Relaxed structures from a DFT study of O on P's site next to interstitial H in GaP (F-43m)

They can include metastable forms and reference structures, such as a clean host or a free molecule. Learned potentials proposed many of the starting structures, and made any amorphous part.

A periodic cell (Ga256HOP255, charge +2), relaxed in r2SCAN:
513
Lattice="0 0 -21.8078 0 -21.8078 0 -21.8078 0 0" pbc="T T T"
P -4.087 -17.726 -20.453
P -6.816 -14.998 -20.457
P -1.356 -14.995 -20.453
P -20.438 -12.265 -20.45
P -9.547 -12.267 -20.456
P -4.084 -12.266 -20.457
P -6.815 -9.535 -20.456
P -6.817 -20.451 -20.45
P -17.718 -20.445 -20.443
P -12.268 -20.443 -20.443
P -1.361 -20.449 -20.445
P -20.441 -17.721 -20.445
P -14.992 -17.718 -20.443
P -9.544 -17.721 -20.448
P -17.715 -14.993 -20.443
P -12.27 -14.994 -20.447
P -14.996 -12.267 -20.445
P -17.722 -9.539 -20.443
P -12.272 -9.538 -20.449
P -1.36 -9.538 -20.449
P -20.447 -6.814 -20.443
P -14.997 -6.812 -20.444
P -9.543 -6.81 -20.449
P -4.087 -6.812 -20.447
P -17.721 -4.088 -20.443
P -12.27 -4.085 -20.444
P -6.815 -4.086 -20.446
P -1.364 -4.09 -20.443
P -20.445 -1.364 -20.443
P -14.994 -1.361 -20.443
P -9.543 -1.359 -20.443
P -4.089 -1.367 -20.443
Ga -21.801 -19.089 -19.086
Ga -16.354 -19.083 -19.081
Ga -10.905 -19.082 -19.081
Ga -5.444 -19.098 -19.097
Ga -19.076 -16.36 -19.084
Ga -13.631 -16.356 -19.08
Ga -8.179 -16.359 -19.097
Ga -2.711 -16.371 -19.102
Ga -21.792 -13.638 -19.097
Ga -16.355 -13.63 -19.08
Ga -10.909 -13.629 -19.095
Ga -5.441 -13.641 -19.115
Ga -19.083 -10.903 -19.08
Ga -13.64 -10.897 -19.089
Ga -8.19 -10.892 -19.113
Ga -2.723 -10.902 -19.098
Ga -16.362 -8.173 -19.083
Ga -10.916 -8.166 -19.095
Ga -5.453 -8.173 -19.095
Ga 0 -8.177 -19.081
Ga -19.084 -5.45 -19.081
Ga -2.726 -5.451 -19.081
Ga -13.637 -5.445 -19.085
Ga -8.185 -5.442 -19.09
Ga -16.358 -2.724 -19.082
Ga -10.909 -2.72 -19.083
Ga -5.452 -2.727 -19.08
Ga 0.001 -2.727 -19.081
Ga -19.08 -0.002 -19.082
Ga -13.632 0.002 -19.081
Ga -8.179 0.001 -19.08
Ga -2.722 -0.006 -19.084
P -6.815 -12.267 -17.762
P -4.088 -20.45 -17.721
P -20.442 -20.448 -17.717
P -14.992 -20.443 -17.716
P -9.542 -20.442 -17.715
P -17.715 -17.719 -17.716
P -12.265 -17.716 -17.715
P -6.824 -17.737 -17.74
P -1.358 -17.723 -17.723
P -20.44 -14.994 -17.721
P -14.99 -14.992 -17.714
P -9.546 -14.996 -17.728
P -4.082 -15 -17.741
P -17.719 -12.266 -17.719
P -12.276 -12.272 -17.728
P -1.344 -12.258 -17.74
P -20.448 -9.54 -17.715
P -14.998 -9.539 -17.72
P -9.545 -9.537 -17.733
P -4.085 -9.536 -17.729
P -17.723 -6.814 -17.716
P -12.271 -6.811 -17.721
P -6.809 -6.806 -17.728
P -1.366 -6.817 -17.715
P -20.447 -4.09 -17.716
P -14.996 -4.086 -17.717
P -9.543 -4.084 -17.72
P -4.09 -4.092 -17.714
P -17.719 -1.363 -17.716
P -12.268 -1.359 -17.716
P -6.816 -1.363 -17.719
P -1.363 -1.367 -17.716
Ga -10.906 -21.805 -16.353
Ga -19.077 -19.086 -16.357
Ga -13.63 -19.081 -16.353
Ga -8.178 -19.086 -16.351
Ga -2.715 -19.095 -16.366
Ga -21.795 -16.367 -16.366
Ga -16.353 -16.356 -16.353
Ga -10.905 -16.355 -16.353
Ga -5.429 -16.405 -16.413
Ga -2.677 -13.653 -16.413
Ga -19.077 -13.632 -16.358
Ga -8.169 -13.618 -16.417
Ga -21.804 -10.903 -16.351
Ga -16.36 -10.901 -16.357
Ga -10.936 -10.883 -16.392
Ga -5.464 -10.912 -16.418
Ga -19.085 -8.176 -16.353
Ga -13.642 -8.168 -16.364
Ga -2.727 -8.176 -16.353
Ga -8.199 -8.146 -16.392
Ga -0.001 -5.452 -16.353
Ga -16.361 -5.448 -16.356
Ga -10.914 -5.44 -16.364
Ga -5.453 -5.449 -16.35
Ga -19.083 -2.726 -16.355
Ga -13.634 -2.721 -16.356
Ga -8.181 -2.722 -16.357
Ga -2.726 -2.729 -16.353
Ga -21.804 -0.005 -16.357
Ga -16.356 0.001 -16.355
Ga -5.45 -0.005 -16.358
Ga -13.633 -13.628 -16.35
P -17.716 -20.444 -14.989
P -12.264 -20.438 -14.989
P -6.815 -20.449 -14.994
P -1.361 -20.449 -14.993
P -20.441 -17.721 -14.993
P -14.987 -17.715 -14.988
P -9.536 -17.709 -14.986
P -4.088 -17.729 -14.999
P -17.718 -14.993 -14.992
P -12.258 -14.988 -14.985
P -6.846 -15.032 -15.047
P -1.353 -14.994 -14.999
P -20.441 -12.267 -14.994
P -14.997 -12.265 -14.993
P -9.558 -12.297 -15.021
P -4.05 -12.235 -15.047
P -17.721 -9.54 -14.992
P -12.276 -9.538 -14.996
P -6.785 -9.524 -15.021
P -1.373 -9.545 -14.986
P -20.451 -6.818 -14.989
P -14.997 -6.812 -14.992
P -9.544 -6.806 -14.996
P -4.094 -6.823 -14.985
P -17.723 -4.089 -14.99
P -12.27 -4.085 -14.992
P -6.816 -4.085 -14.993
P -1.367 -4.095 -14.988
P -20.446 -1.366 -14.99
P -14.993 -1.359 -14.99
P -9.542 -1.361 -14.992
P -4.089 -1.364 -14.992
Ga -5.146 -13.936 -13.99
Ga -8.435 -10.646 -13.887
Ga -2.693 -16.389 -13.655
Ga -13.63 -21.803 -13.628
Ga -21.802 -19.088 -13.636
Ga -16.352 -19.081 -13.628
Ga -10.903 -19.078 -13.624
Ga -5.448 -19.099 -13.633
Ga -19.077 -16.359 -13.63
Ga -13.627 -16.354 -13.623
Ga -8.177 -16.371 -13.603
Ga -21.791 -13.634 -13.633
Ga -16.358 -13.63 -13.628
Ga -10.918 -13.629 -13.605
Ga -19.079 -10.903 -13.628
Ga -13.646 -10.898 -13.632
Ga -2.711 -10.904 -13.603
Ga -16.361 -8.174 -13.63
Ga -5.453 -8.164 -13.605
Ga -0.004 -8.179 -13.624
Ga -10.938 -8.144 -13.648
Ga -19.087 -5.452 -13.628
Ga -2.728 -5.455 -13.624
Ga -13.639 -5.443 -13.634
Ga -8.184 -5.436 -13.632
Ga -16.359 -2.723 -13.629
Ga -10.908 -2.721 -13.63
Ga -5.452 -2.724 -13.628
Ga -0.001 -2.73 -13.628
Ga -19.081 -0.001 -13.63
Ga -8.18 -0.003 -13.628
Ga -2.723 -0.005 -13.63
P -20.445 -20.445 -12.265
P -14.983 -20.434 -12.263
P -9.542 -20.445 -12.266
P -4.087 -20.449 -12.266
P -17.717 -17.719 -12.266
P -12.238 -17.69 -12.261
P -6.814 -17.735 -12.266
P -1.358 -17.724 -12.259
P -20.441 -14.995 -12.266
P -14.994 -14.992 -12.266
P -9.463 -14.913 -12.255
P -17.719 -12.266 -12.266
P -12.281 -12.263 -12.266
P -1.347 -12.268 -12.266
P -4.17 -9.62 -12.256
P -20.445 -9.54 -12.266
P -14.998 -9.537 -12.265
P -17.722 -6.814 -12.266
P -12.277 -6.805 -12.259
P -6.819 -6.801 -12.266
P -1.392 -6.844 -12.261
P -20.456 -4.099 -12.263
P -14.996 -4.086 -12.265
P -9.545 -4.084 -12.265
P -4.09 -4.088 -12.266
P -17.721 -1.361 -12.264
P -12.268 -1.36 -12.266
P -6.816 -1.363 -12.266
P -1.363 -1.365 -12.266
P -4.084 -14.998 -12.242
P -9.564 -9.518 -12.235
H -6.053 -13.03 -11.794
O -6.727 -12.356 -11.602
Ga -16.353 -21.802 -10.904
Ga -19.081 -19.082 -10.904
Ga -13.616 -19.067 -10.902
Ga -8.184 -19.094 -10.894
Ga -2.727 -19.09 -10.901
Ga -21.8 -16.355 -10.901
Ga -16.357 -16.356 -10.902
Ga -5.474 -16.389 -10.891
Ga -10.867 -16.32 -10.897
Ga -19.078 -13.63 -10.901
Ga -13.642 -13.632 -10.895
Ga -2.693 -13.608 -10.891
Ga -21.796 -10.898 -10.894
Ga -16.36 -10.902 -10.901
Ga -10.943 -10.909 -10.894
Ga -19.082 -8.176 -10.901
Ga -13.642 -8.173 -10.901
Ga -2.763 -8.215 -10.897
Ga -8.173 -8.139 -10.895
Ga -0.016 -5.467 -10.902
Ga -16.36 -5.449 -10.903
Ga -10.909 -5.44 -10.901
Ga -5.45 -5.441 -10.896
Ga -19.088 -2.729 -10.904
Ga -13.633 -2.722 -10.903
Ga -8.18 -2.722 -10.901
Ga -2.726 -2.725 -10.902
Ga -10.906 0 -10.901
Ga -5.453 -0.004 -10.901
Ga 0 -0.002 -10.904
Ga -8.155 -13.582 -10.771
Ga -5.5 -10.927 -10.771
P -17.718 -20.443 -9.541
P -12.265 -20.441 -9.541
P -6.814 -20.447 -9.538
P -1.363 -20.445 -9.54
P -20.445 -17.719 -9.54
P -14.989 -17.715 -9.541
P -9.535 -17.713 -9.54
P -4.085 -17.718 -9.537
P -17.719 -14.993 -9.54
P -12.26 -14.984 -9.542
P -6.792 -15.002 -9.505
P -1.364 -14.997 -9.537
P -20.443 -12.269 -9.538
P -14.996 -12.264 -9.538
P -4.08 -12.291 -9.505
P -9.552 -12.221 -9.511
P -17.721 -9.54 -9.54
P -12.274 -9.532 -9.534
P -6.861 -9.53 -9.511
P -1.369 -9.548 -9.54
P -20.449 -6.817 -9.541
P -14.997 -6.811 -9.539
P -9.551 -6.808 -9.534
P -4.098 -6.822 -9.542
P -17.722 -4.088 -9.541
P -12.271 -4.085 -9.539
P -6.818 -4.086 -9.538
P -1.368 -4.093 -9.542
P -20.447 -1.364 -9.541
P -14.994 -1.36 -9.541
P -9.542 -1.362 -9.54
P -4.089 -1.364 -9.54
Ga -13.632 -21.805 -8.178
Ga -16.354 -19.081 -8.178
Ga -10.907 -19.08 -8.176
Ga -5.454 -19.086 -8.172
Ga 0.002 -19.084 -8.176
Ga -19.08 -16.356 -8.176
Ga -13.628 -16.356 -8.177
Ga -8.186 -16.37 -8.154
Ga -2.724 -16.359 -8.167
Ga -21.804 -13.628 -8.172
Ga -16.358 -13.63 -8.175
Ga -10.912 -13.635 -8.161
Ga -19.08 -10.902 -8.174
Ga -13.637 -10.903 -8.171
Ga -2.712 -10.896 -8.154
Ga -16.359 -8.176 -8.176
Ga -10.911 -8.171 -8.167
Ga -5.448 -8.17 -8.161
Ga -0.002 -8.175 -8.176
Ga -19.085 -5.451 -8.178
Ga -2.726 -5.455 -8.177
Ga -13.635 -5.447 -8.175
Ga -8.179 -5.445 -8.172
Ga -16.359 -2.723 -8.178
Ga -10.907 -2.723 -8.176
Ga -5.452 -2.724 -8.175
Ga -0.001 -2.728 -8.179
Ga -19.082 -0.001 -8.179
Ga -8.18 -0.002 -8.174
Ga -2.726 -0.002 -8.176
Ga -5.439 -13.644 -8.126
Ga -8.196 -10.886 -8.118
P -20.444 -20.446 -6.816
P -14.993 -20.443 -6.815
P -9.541 -20.442 -6.816
P -4.088 -20.445 -6.814
P -17.717 -17.719 -6.816
P -12.267 -17.717 -6.814
P -6.811 -17.722 -6.806
P -1.361 -17.721 -6.812
P -20.445 -14.994 -6.814
P -14.99 -14.991 -6.817
P -9.54 -14.991 -6.807
P -4.077 -15.005 -6.788
P -17.719 -12.266 -6.814
P -12.268 -12.261 -6.81
P -6.816 -12.266 -6.798
P -1.36 -12.271 -6.806
P -20.448 -9.541 -6.816
P -14.996 -9.538 -6.813
P -9.558 -9.524 -6.785
P -4.092 -9.542 -6.807
P -17.722 -6.813 -6.815
P -12.273 -6.809 -6.811
P -6.821 -6.814 -6.81
P -1.365 -6.816 -6.814
P -20.446 -4.089 -6.815
P -14.996 -4.086 -6.814
P -9.544 -4.086 -6.813
P -4.091 -4.092 -6.817
P -17.72 -1.362 -6.815
P -12.269 -1.36 -6.815
P -6.816 -1.363 -6.814
P -1.363 -1.365 -6.816
Ga -19.08 -19.083 -5.453
Ga -13.632 -19.082 -5.451
Ga -16.355 -16.357 -5.453
Ga -19.081 -13.63 -5.451
Ga -19.084 -8.176 -5.452
Ga 0 -5.45 -5.451
Ga -16.36 -5.449 -5.452
Ga -19.083 -2.725 -5.452
Ga -13.633 -2.723 -5.452
Ga -2.726 -2.728 -5.453
Ga -16.357 0.001 -5.452
Ga -10.906 0.002 -5.452
Ga -5.452 -0.001 -5.451
Ga 0.001 -0.002 -5.453
Ga -8.181 -19.087 -5.446
Ga -2.724 -19.085 -5.449
Ga -21.805 -16.358 -5.449
Ga -10.909 -16.359 -5.445
Ga -5.452 -16.365 -5.434
Ga -13.633 -13.631 -5.449
Ga -8.182 -13.632 -5.435
Ga -2.717 -13.63 -5.434
Ga -21.803 -10.901 -5.446
Ga -16.358 -10.903 -5.45
Ga -10.916 -10.902 -5.434
Ga -5.45 -10.901 -5.436
Ga -13.636 -8.174 -5.448
Ga -8.18 -8.167 -5.434
Ga -2.724 -8.173 -5.446
Ga -10.908 -5.447 -5.448
Ga -5.452 -5.449 -5.449
Ga -8.18 -2.724 -5.45
P -17.719 -20.445 -4.089
P -12.268 -20.444 -4.089
P -6.815 -20.447 -4.088
P -1.361 -20.448 -4.089
P -20.442 -17.721 -4.089
P -14.993 -17.719 -4.09
P -9.542 -17.72 -4.088
P -4.086 -17.726 -4.082
P -17.717 -14.993 -4.091
P -12.269 -14.992 -4.087
P -6.815 -14.995 -4.082
P -1.356 -14.996 -4.082
P -20.442 -12.267 -4.088
P -14.994 -12.266 -4.09
P -9.545 -12.265 -4.082
P -4.087 -12.267 -4.082
P -17.721 -9.539 -4.09
P -12.276 -9.536 -4.081
P -6.817 -9.537 -4.082
P -1.363 -9.54 -4.088
P -20.446 -6.814 -4.09
P -14.997 -6.812 -4.088
P -9.546 -6.806 -4.081
P -4.09 -6.813 -4.088
P -17.721 -4.087 -4.089
P -12.27 -4.085 -4.088
P -6.817 -4.088 -4.09
P -1.363 -4.089 -4.09
P -20.445 -1.363 -4.089
P -14.995 -1.361 -4.089
P -9.543 -1.361 -4.09
P -4.089 -1.365 -4.091
Ga -21.804 -19.086 -2.728
Ga -16.356 -19.083 -2.726
Ga -10.907 -19.083 -2.725
Ga -5.451 -19.089 -2.723
Ga -19.078 -16.358 -2.727
Ga -13.633 -16.357 -2.725
Ga -8.181 -16.36 -2.723
Ga -2.721 -16.361 -2.723
Ga -21.801 -13.631 -2.723
Ga -16.356 -13.63 -2.727
Ga -10.909 -13.631 -2.723
Ga -5.451 -13.632 -2.723
Ga -19.081 -10.902 -2.725
Ga -13.638 -10.902 -2.722
Ga -8.181 -10.901 -2.722
Ga -2.722 -10.902 -2.723
Ga -16.36 -8.175 -2.726
Ga -10.91 -8.172 -2.723
Ga -5.451 -8.173 -2.723
Ga 0.001 -8.175 -2.726
Ga -19.083 -5.45 -2.726
Ga -13.634 -5.448 -2.726
Ga -8.18 -5.444 -2.722
Ga -2.725 -5.449 -2.726
Ga -16.358 -2.724 -2.726
Ga -10.907 -2.722 -2.726
Ga -5.452 -2.726 -2.727
Ga 0.001 -2.726 -2.726
Ga -19.081 -0.001 -2.727
Ga -13.632 0.001 -2.726
Ga -8.18 -0.001 -2.725
Ga -2.724 -0.004 -2.727
P -4.088 -20.451 -1.363
P -20.443 -20.447 -1.363
P -14.993 -20.444 -1.362
P -9.543 -20.445 -1.364
P -17.717 -17.719 -1.363
P -12.269 -17.719 -1.364
P -6.816 -17.723 -1.365
P -1.359 -17.723 -1.363
P -20.439 -14.994 -1.363
P -14.994 -14.993 -1.363
P -9.544 -14.995 -1.364
P -4.086 -14.996 -1.364
P -17.717 -12.266 -1.364
P -12.272 -12.266 -1.364
P -6.816 -12.266 -1.365
P -1.359 -12.266 -1.365
P -20.444 -9.539 -1.364
P -14.999 -9.538 -1.361
P -9.545 -9.537 -1.363
P -4.087 -9.538 -1.364
P -17.722 -6.813 -1.362
P -12.272 -6.81 -1.361
P -6.816 -6.81 -1.364
P -1.362 -6.813 -1.364
P -20.446 -4.089 -1.362
P -14.996 -4.086 -1.362
P -9.544 -4.083 -1.361
P -4.089 -4.088 -1.364
P -17.72 -1.362 -1.362
P -12.269 -1.36 -1.362
P -6.816 -1.365 -1.364
P -1.362 -1.365 -1.363
Ga -19.079 -19.085 -0.001
Ga -13.631 -19.082 0.001
Ga -8.179 -19.085 -0.003
Ga -2.72 -19.09 -0.005
Ga -21.799 -16.362 -0.005
Ga -16.355 -16.357 0
Ga -10.908 -16.358 -0.003
Ga -5.449 -16.364 -0.009
Ga -19.075 -13.632 -0.002
Ga -13.634 -13.629 -0.002
Ga -8.18 -13.63 -0.009
Ga -2.718 -13.633 -0.009
Ga -21.804 -10.903 -0.003
Ga -16.36 -10.902 0.001
Ga -10.912 -10.9 -0.007
Ga -5.452 -10.902 -0.009
Ga -19.084 -8.176 0.001
Ga -13.637 -8.172 -0.002
Ga -8.182 -8.17 -0.008
Ga -2.724 -8.174 -0.003
Ga 0 -5.451 0.001
Ga -16.36 -5.449 0
Ga -10.91 -5.445 -0.002
Ga -5.453 -5.448 -0.002
Ga -19.082 -2.726 0
Ga -13.633 -2.722 0
Ga -8.181 -2.722 0.001
Ga -2.725 -2.727 0
Ga -21.805 -0.003 -0.001
Ga -16.356 0 0
Ga -10.906 0.002 0.001
Ga -5.45 -0.007 -0.002
